Relaxed crystal structures

MoI3 (R-3), relaxed in r2SCAN+rVV10:
{"group": "R-3", "cell": {"a": 7.01, "c": 20.106}, "sites": [["Mo", "6c", 0, 0, 0.1663], ["I", "18f", 0.0012, 0.346, 0.4197]]}

CuCl3 (R-3), relaxed in r2SCAN+rVV10:
{"group": "R-3", "cell": {"a": 5.935, "c": 16.964}, "sites": [["Cu", "6c", 0, 0, 0.1663], ["Cl", "18f", 0.0011, 0.3558, 0.4219]]}

CuF3 (R-3), relaxed in r2SCAN+rVV10:
{"group": "R-3", "cell": {"a": 4.977, "c": 13.231}, "sites": [["Cu", "6c", 0, 0, 0.1669], ["F", "18f", -0.0002, 0.3595, 0.4231]]}

CrTe3 (R-3), relaxed in r2SCAN+rVV10:
{"group": "R-3", "cell": {"a": 6.802, "c": 16.21}, "sites": [["Cr", "6c", 0, 0, 0.1695], ["Te", "18f", -0.0107, 0.3229, 0.4136]]}
